Orthorhombic CsLuGaF7 from first principles

CsLuGaF7 was modelled from CsSc2F7 (Cmmm; itself a constructed crystal) by replacing 50% of the Sc by Lu in an ordered pattern, then replacing Sc by Ga.

Our DFT code relaxed the cell in r2SCAN, with our DFT code's soft PAW datasets, plane waves to 500 eV, Gaussian smearing of 0.02 eV. That geometry also served for the hybrid HSE06 (our DFT code). A copy was also relaxed with PBEsol (our DFT code).

Computing times, on virtual CPUs of a shared AMD EPYC server
Method | k-points | One run
r2SCAN (our DFT code) | 5×5×6 | 90 s on 1 CPU
PBEsol (our DFT code) | 5×5×6 | 42 s on 1 CPU
TPSS (VASP) | 5×5×6 | not given
HSE06 (our DFT code) | 3×3×4 | 63 s on 1 CPU
DD-r2SCANH (our DFT code) | 3×3×4 | 2.3 min on 1 CPU
HSE06+BSE (VASP) | 3×3×4 | not given
One run is the wall time to compute the 10-atom cell from scratch, at fixed geometry with those k-points, plus any analysis of its bands, orbitals and charges, which differs between methods. One run of DD-r2SCANH (our DFT code) leaves out the run for its permittivity. The time of a method with +BSE in its name includes its semilocal bands and screening, but not the run whose gap it borrows.

A machine-learned potential finds that this structure, once disturbed, distorts and gains at least 51 meV per atom.

The crystal is orthorhombic (Amm2). Its primitive cell in fractional coordinates:
a, b, c = 6.427, 6.427, 4.148 Å; α, β, γ = 90°, 90°, 118.88°
F 0.4899 0.5101 0.5
F 0.7049 0.2951 0
F 0.304 0.696 0
F 0.0609 0.3602 0.5
F 0.9767 0.6702 0.5
F 0.3298 0.0233 0.5
F 0.6398 0.9391 0.5
Lu 0.6871 0.3129 0.5
Ga 0.3084 0.6916 0.5
Cs 0.9986 0.0014 0

At 0 K, r2SCAN finds it unstable, with imaginary vibration at the zone centre (down to 58i cm⁻¹).

Band gap (eV): r2SCAN gives 5.02, HSE06 gives 6.92, PBEsol gives 4.21
Formation energy (eV/atom): r2SCAN gives −3.459, PBEsol gives −3.188
Volume per atom (Å³): r2SCAN gives 15.00, PBEsol gives 14.95
Harmonic-mean electron mass (m_e): r2SCAN gives 0.620, PBEsol gives 0.602

In r2SCAN the gap is indirect; the valence edge is mainly Lu f and F p. The hybrid DD-r2SCANH in our DFT code disagrees on the band gap, giving 10.16 eV.